Relaxed structures: Fm-3m TbAs(100) on Pm-3n Mo3Ga(110)

6 cells of TbAs(100) on 3 of Mo3Ga(110), with [011] along [1-11]; the film is strained by +3.8% and −2.1% in the plane and +0.0% along its normal. The learned potential PET-MAD placed the film on the substrate, for up to three pairs of terminations. DFT then relaxed up to 6 Å on each side of the interface, with the rest of the substrate held and the rest of the film rigid, and the same atoms of each slab alone.

The interface (24 As, 24 Ga, 72 Mo and 24 Tb atoms), relaxed in r2SCAN+rVV10:
144
Lattice="4.9352 6.9794 0 -9.8703 6.9794 0 0 0 38.4" pbc="T T F"
Ga -2.468 3.519 7.345
Ga 2.467 3.519 7.345
Ga -4.926 6.951 7.341
Ga 0.009 6.951 7.341
Ga -2.468 10.498 7.345
Ga -4.926 13.93 7.341
Mo -4.938 4.271 8.132
Mo -0.002 4.271 8.132
Mo -7.396 6.199 8.138
Mo -2.461 6.199 8.138
Mo 2.474 6.199 8.138
Mo -4.938 11.25 8.132
Mo -1.229 1.745 9.036
Mo 1.235 1.746 9.037
Mo -6.165 8.725 9.036
Mo -3.7 8.725 9.037
Mo -1.229 8.725 9.036
Mo 1.235 8.725 9.037
Mo -2.465 4.431 9.845
Mo 2.47 4.431 9.845
Mo -4.932 6.039 9.841
Mo 0.003 6.039 9.841
Mo -2.465 11.41 9.845
Mo -4.932 13.018 9.841
Ga -4.932 3.489 10.733
Ga 0.003 3.489 10.733
Ga -7.399 6.981 10.733
Ga -2.464 6.981 10.733
Ga 2.471 6.981 10.733
Ga -4.932 10.469 10.733
Mo 0.001 0.881 11.583
Mo -2.465 2.61 11.584
Mo -4.934 7.86 11.583
Mo 0.001 7.86 11.583
Mo -7.4 9.589 11.584
Mo -2.465 9.589 11.584
Mo -6.169 5.234 12.454
Mo -3.701 5.234 12.454
Mo -1.234 5.234 12.454
Mo 1.234 5.234 12.454
Mo 3.701 5.234 12.454
Mo -3.701 12.214 12.454
Mo 0 2.617 13.326
Mo -7.403 7.852 13.326
Mo -2.468 7.852 13.326
Mo 2.468 7.852 13.326
Mo -4.935 9.597 13.326
Mo 0 9.597 13.326
Ga 0 0 14.199
Ga -2.468 3.49 14.199
Ga 2.468 3.49 14.199
Ga -4.935 6.979 14.199
Ga 0 6.979 14.199
Ga -2.468 10.469 14.199
Mo -4.935 4.374 15.087
Mo -0.011 4.38 15.06
Mo -7.397 6.091 15.059
Mo -2.457 6.089 15.061
Mo 2.467 6.094 15.088
Mo -4.941 11.357 15.059
Mo -1.244 1.739 15.94
Mo 1.236 1.748 15.916
Mo -6.168 8.725 15.924
Mo -3.703 8.719 15.917
Mo -1.223 8.731 15.94
Mo 1.234 8.724 15.96
Mo -2.483 4.337 16.807
Mo 2.462 4.341 16.839
Mo -4.929 6.126 16.839
Mo 0.016 6.133 16.806
Mo -2.454 11.328 16.809
Mo -4.949 13.1 16.809
Ga 0.037 3.474 17.592
Ga -7.391 7.013 17.592
Ga -2.506 6.995 17.595
Ga -4.947 10.435 17.593
Ga -4.905 3.476 17.701
Ga 2.439 6.994 17.701
Mo 0.03 0.892 18.63
Mo -2.496 9.576 18.63
Mo -2.44 2.596 18.654
Mo -4.944 7.867 18.724
Mo -0.026 7.874 18.652
Mo -7.395 9.581 18.723
Mo -1.234 5.234 19.175
Mo -6.16 5.233 19.273
Mo 3.687 5.23 19.277
Mo -3.704 12.214 19.276
Mo 1.185 5.217 19.493
Mo -3.652 5.253 19.498
Mo -0.148 2.81 20.138
Mo -2.306 7.661 20.141
Mo -7.433 7.477 20.177
Mo -4.864 9.969 20.178
Mo 2.824 7.741 20.277
Mo -0.337 9.712 20.279
As -4.168 4.583 22.04
As 1.736 5.882 22.026
Tb -1.221 5.234 22.258
Tb -4.592 7.47 22.319
Tb -7.713 9.979 22.311
As -0.884 2.188 22.421
As -1.553 8.281 22.42
Tb -2.148 11.167 22.396
Tb -5.219 13.264 22.389
As -7.406 7.089 22.611
Tb 1.249 8.725 22.637
As -4.897 10.361 22.612
As -1.217 5.235 25.211
Tb -0.783 2.325 25.321
As 2.057 2.936 25.279
Tb -4.1 4.678 25.279
Tb 1.664 5.791 25.281
As -4.493 7.533 25.282
Tb -1.653 8.144 25.321
As -2.028 11.063 25.298
As -5.344 13.365 25.295
Tb -7.382 6.988 25.37
As 1.25 8.724 25.375
Tb -4.925 10.461 25.371
As -0.807 2.327 28.184
As -4.097 4.653 28.184
Tb -1.217 5.234 28.216
As 1.66 5.816 28.184
As -7.387 6.98 28.184
Tb -4.507 7.56 28.216
As -1.63 8.143 28.184
Tb 1.25 8.724 28.216
Tb -7.797 9.887 28.216
As -4.92 10.469 28.184
Tb -2.04 11.05 28.216
Tb -5.33 13.377 28.216
Tb -0.811 2.327 30.996
Tb -4.101 4.654 30.996
Tb 1.657 5.817 30.996
Tb -7.391 6.98 30.996
Tb -1.634 8.143 30.996
Tb -4.924 10.47 30.996
As -1.22 5.235 31.14
As -4.51 7.561 31.14
As 1.248 8.725 31.14
As -7.8 9.888 31.14
As -2.042 11.051 31.14
As -5.332 13.378 31.14

The strained slab of Fm-3m TbAs(100) alone (24 As and 24 Tb atoms), relaxed in r2SCAN+rVV10:
48
Lattice="4.9352 6.9794 0 -9.8703 6.9794 0 0 0 22.4" pbc="T T F"
As -0.804 2.329 6.812
As -4.094 4.655 6.812
As 1.663 5.819 6.812
As -7.385 6.982 6.812
As -1.627 8.145 6.812
As -4.917 10.472 6.812
Tb -1.218 5.237 6.96
Tb -4.508 7.564 6.96
Tb 1.25 8.727 6.96
Tb -7.798 9.89 6.96
Tb -2.04 11.053 6.96
Tb -5.33 13.38 6.96
Tb -0.803 2.327 9.733
Tb -4.093 4.654 9.733
Tb 1.665 5.817 9.733
Tb -7.383 6.98 9.733
Tb -1.625 8.143 9.733
Tb -4.915 10.47 9.733
As -1.214 5.237 9.776
As -4.504 7.563 9.776
As 1.254 8.727 9.776
As -7.794 9.89 9.776
As -2.036 11.053 9.776
As -5.326 13.38 9.776
As -0.802 2.325 12.632
As -4.092 4.651 12.632
As 1.666 5.814 12.632
As -7.382 6.978 12.632
As -1.624 8.141 12.632
As -4.914 10.467 12.632
Tb -1.212 5.232 12.664
Tb -4.502 7.558 12.664
Tb 1.256 8.722 12.664
Tb -7.792 9.885 12.664
Tb -2.034 11.048 12.664
Tb -5.324 13.374 12.664
Tb -0.805 2.325 15.444
Tb -4.096 4.651 15.444
Tb 1.662 5.815 15.444
Tb -7.386 6.978 15.444
Tb -1.628 8.141 15.444
Tb -4.918 10.467 15.444
As -1.214 5.233 15.588
As -4.504 7.559 15.588
As 1.253 8.723 15.588
As -7.794 9.886 15.588
As -2.037 11.049 15.588
As -5.327 13.376 15.588

The interface (24 As, 24 Ga, 72 Mo and 24 Tb atoms), relaxed in r2SCAN+rVV10:
144
Lattice="4.9352 6.9794 0 -9.8703 6.9794 0 0 0 38.4" pbc="T T F"
Ga -4.931 6.944 7.066
Ga 0.005 6.944 7.066
Ga -4.931 13.924 7.066
Mo -7.4 6.276 7.934
Mo -2.465 6.276 7.934
Mo 2.47 6.276 7.934
Mo -4.927 4.324 7.963
Mo 0.009 4.324 7.963
Mo -4.927 11.304 7.963
Mo -1.216 1.7 8.836
Mo -8.652 8.679 8.841
Mo -6.152 8.68 8.836
Mo -3.717 8.679 8.841
Mo -1.216 8.68 8.836
Mo 1.218 8.679 8.841
Mo -2.469 4.39 9.46
Mo 2.466 4.39 9.46
Mo -2.469 11.369 9.46
Mo -4.935 6.036 9.6
Mo 0 6.036 9.6
Mo -4.935 13.015 9.6
Ga 0 3.481 10.499
Ga -7.401 6.954 10.52
Ga -2.466 6.954 10.52
Ga 2.469 6.954 10.52
Ga -4.935 10.46 10.499
Ga 0 10.46 10.499
Mo -2.467 2.626 11.325
Mo -7.402 9.605 11.325
Mo -2.467 9.605 11.325
Mo 0 0.882 11.358
Mo -4.935 7.862 11.358
Mo 0.001 7.862 11.358
Mo -6.173 5.224 12.222
Mo -3.7 5.224 12.22
Mo -1.237 5.224 12.222
Mo 1.235 5.224 12.22
Mo -6.173 12.204 12.222
Mo -3.7 12.203 12.22
Mo 0 2.617 13.081
Mo -7.403 7.852 13.081
Mo -2.468 7.852 13.081
Mo 2.468 7.852 13.081
Mo -4.935 9.597 13.081
Mo 0 9.597 13.081
Ga 0 0 13.954
Ga -2.468 3.49 13.954
Ga 2.468 3.49 13.954
Ga -4.935 6.979 13.954
Ga 0 6.979 13.954
Ga -2.468 10.469 13.954
Mo -4.935 4.362 14.826
Mo 0 4.362 14.826
Mo -7.403 6.107 14.826
Mo -2.468 6.107 14.826
Mo 2.468 6.107 14.826
Mo -4.935 11.341 14.826
Mo -1.234 1.732 15.691
Mo -8.639 8.704 15.678
Mo -6.166 8.729 15.688
Mo -3.711 8.723 15.686
Mo -1.23 8.73 15.698
Mo 1.23 8.71 15.678
Mo 2.468 4.339 16.566
Mo -2.472 4.362 16.552
Mo -4.921 6.091 16.563
Mo 0.011 6.109 16.582
Mo -2.477 11.336 16.556
Mo -4.919 13.088 16.589
Ga 0.009 3.423 17.407
Ga -7.41 6.973 17.382
Ga -2.448 7.008 17.378
Ga 2.483 6.951 17.397
Ga 0.013 10.391 17.449
Ga -4.913 10.452 17.451
Mo -2.458 2.487 18.209
Mo -7.401 9.493 18.28
Mo -2.464 9.52 18.3
Mo -4.945 7.887 18.41
Mo -0.014 0.869 18.522
Mo 0.008 7.832 18.552
Mo -6.209 5.21 19.032
Mo -1.236 5.24 19.018
Mo -3.729 5.316 19.039
Mo 3.647 5.158 19.103
Mo 1.236 5.259 19.064
Mo -3.74 12.314 19.171
Mo -7.023 7.609 20.017
Mo -2.565 7.684 19.972
Mo -0.119 2.955 20.058
Mo 2.732 7.658 20.052
Mo -4.963 9.659 20.12
Mo -0.031 9.766 20.166
Ga -2.57 3.521 20.449
Ga 2.348 3.323 20.655
Ga -2.468 10.515 20.671
Tb -5.436 5.461 22.385
As -2.609 6.147 22.405
Tb 0.216 6.658 22.392
As -5.922 8.444 22.353
Tb -8.898 7.781 22.544
As 0.66 3.701 22.593
As 3.067 7.262 22.625
As -3.409 11.866 22.589
As -0.134 9.523 22.746
Tb -6.198 11.481 22.829
Tb -3.015 8.906 22.929
Tb -2.22 3.084 22.99
As -5.479 5.481 25.448
Tb 0.693 3.731 25.543
Tb -2.611 6.054 25.523
As 0.253 6.614 25.466
As -8.788 7.78 25.484
Tb -5.938 8.351 25.519
Tb 3.116 7.201 25.565
Tb -0.157 9.534 25.552
As -6.302 11.28 25.589
Tb -3.39 11.89 25.563
As -2.186 3.152 25.682
As -3.064 8.953 25.653
As 0.673 3.718 28.429
As -2.617 6.045 28.429
As 3.141 7.208 28.429
As -5.907 8.371 28.429
As -0.149 9.534 28.429
As -3.439 11.861 28.429
Tb -2.204 3.135 28.461
Tb -5.494 5.462 28.461
Tb 0.263 6.625 28.461
Tb -8.784 7.788 28.461
Tb -3.027 8.952 28.461
Tb -6.317 11.278 28.461
Tb 0.669 3.718 31.241
Tb -2.621 6.045 31.241
Tb 3.137 7.208 31.241
Tb -5.911 8.371 31.241
Tb -0.153 9.534 31.241
Tb -3.443 11.861 31.241
As -2.207 3.137 31.384
As -5.497 5.463 31.384
As 0.261 6.626 31.384
As -8.787 7.79 31.384
As -3.029 8.953 31.384
As -6.319 11.279 31.384

The interface (24 As, 24 Ga, 72 Mo and 24 Tb atoms), relaxed in r2SCAN+rVV10:
144
Lattice="4.9352 6.9794 0 -9.8703 6.9794 0 0 0 38.4" pbc="T T F"
Mo -4.694 4.204 7.365
Mo 0.242 4.204 7.365
Mo -7.174 6.259 7.368
Mo -2.239 6.259 7.368
Mo 2.696 6.259 7.368
Mo -4.694 11.184 7.365
Mo 1.195 1.71 8.242
Mo -1.269 1.786 8.242
Mo -3.741 8.689 8.242
Mo 1.195 8.689 8.242
Mo -6.204 8.765 8.242
Mo -1.269 8.765 8.242
Mo -2.477 4.4 8.829
Mo 2.458 4.4 8.829
Mo -4.948 6.07 8.826
Mo -0.012 6.07 8.826
Mo -2.477 11.379 8.829
Mo -4.948 13.05 8.826
Ga -4.938 3.509 9.89
Ga -0.003 3.509 9.89
Ga -7.407 6.964 9.888
Ga -2.472 6.964 9.888
Ga 2.464 6.964 9.888
Ga -4.938 10.488 9.89
Mo 0 0.866 10.714
Mo -2.466 2.624 10.714
Mo -4.936 7.845 10.714
Mo 0 7.845 10.714
Mo -7.402 9.604 10.714
Mo -2.466 9.604 10.714
Mo -6.168 5.235 11.585
Mo -3.7 5.236 11.584
Mo -1.233 5.235 11.585
Mo 1.236 5.236 11.584
Mo 3.702 5.235 11.585
Mo -3.7 12.215 11.584
Mo 0 2.617 12.445
Mo -7.403 7.852 12.445
Mo -2.468 7.852 12.445
Mo 2.468 7.852 12.445
Mo -4.935 9.597 12.445
Mo 0 9.597 12.445
Ga 0 0 13.318
Ga -2.468 3.49 13.318
Ga 2.468 3.49 13.318
Ga -4.935 6.979 13.318
Ga 0 6.979 13.318
Ga -2.468 10.469 13.318
Mo -4.935 4.362 14.19
Mo 0 4.362 14.19
Mo -7.403 6.107 14.19
Mo -2.468 6.107 14.19
Mo 2.468 6.107 14.19
Mo -4.935 11.341 14.19
Mo -8.636 8.721 15.047
Mo -1.243 1.733 15.053
Mo -6.16 8.739 15.055
Mo -3.697 8.724 15.061
Mo -1.234 8.726 15.078
Mo 1.229 8.721 15.06
Mo -2.464 4.373 15.925
Mo 2.482 4.369 15.928
Mo -4.937 6.096 15.923
Mo -0.01 6.103 15.931
Mo -2.456 11.343 15.932
Mo -4.947 13.079 15.926
Ga 0.017 3.476 16.738
Ga -7.416 6.992 16.741
Ga -2.48 7.007 16.809
Ga 2.442 6.973 16.806
Ga 0.016 10.44 16.807
Ga -4.907 10.474 16.805
Mo -0.043 0.893 17.684
Mo -2.483 2.543 17.666
Mo -4.918 7.923 17.67
Mo -0.013 7.894 17.748
Mo -7.36 9.571 17.682
Mo -2.454 9.552 17.747
Mo -6.178 5.237 18.395
Mo -1.22 5.227 18.396
Mo -3.701 5.234 18.519
Mo 1.251 5.228 18.506
Mo -6.165 12.211 18.534
Mo -3.714 12.219 18.507
Mo 0.033 2.702 19.26
Mo -7.431 7.767 19.264
Mo -2.511 7.812 19.485
Mo 2.405 7.832 19.502
Mo -4.87 9.618 19.502
Mo 0.048 9.639 19.483
Ga -2.329 3.553 20.076
Ga -5.07 6.913 20.079
Ga -0.016 0.072 20.223
Ga -0.08 6.865 20.215
Ga -7.386 10.398 20.222
Ga -2.385 10.584 20.215
As -4.042 8.257 21.929
As 1.581 9.191 21.927
Tb -3.698 5.235 22.201
Tb -0.339 2.882 22.336
Tb -7.056 7.586 22.338
As -0.775 5.842 22.449
Tb 2.091 6.286 22.377
Tb -4.55 11.16 22.38
Tb -1.231 8.724 22.495
As -1.685 11.604 22.45
As 4.92 6.976 22.635
As -7.38 10.471 22.635
As -3.698 5.235 25.179
Tb -3.276 2.334 25.295
As -0.438 2.909 25.274
Tb -0.813 5.824 25.292
As 2.056 6.426 25.297
As -6.959 7.56 25.275
Tb -4.12 8.135 25.295
As -1.23 8.724 25.321
As -4.518 11.023 25.298
Tb -1.648 11.625 25.292
Tb 4.925 6.985 25.371
Tb -7.387 10.463 25.37
As -3.288 2.327 28.176
Tb -0.407 2.908 28.208
As -6.578 4.653 28.176
Tb -3.697 5.234 28.208
As -0.82 5.817 28.176
Tb 2.06 6.397 28.208
As -9.868 6.98 28.176
Tb -6.988 7.561 28.208
As -4.11 8.143 28.176
Tb -1.23 8.724 28.208
As -7.4 10.47 28.176
Tb -4.52 11.05 28.208
Tb -0.001 0.001 30.988
Tb -3.291 2.327 30.988
Tb 2.466 3.491 30.988
Tb -6.581 4.654 30.988
Tb -0.824 5.817 30.988
Tb -4.114 8.143 30.988
As -0.41 2.909 31.132
As -3.7 5.235 31.132
As 2.058 6.398 31.132
As -6.99 7.562 31.132
As -1.232 8.725 31.132
As -4.522 11.051 31.132
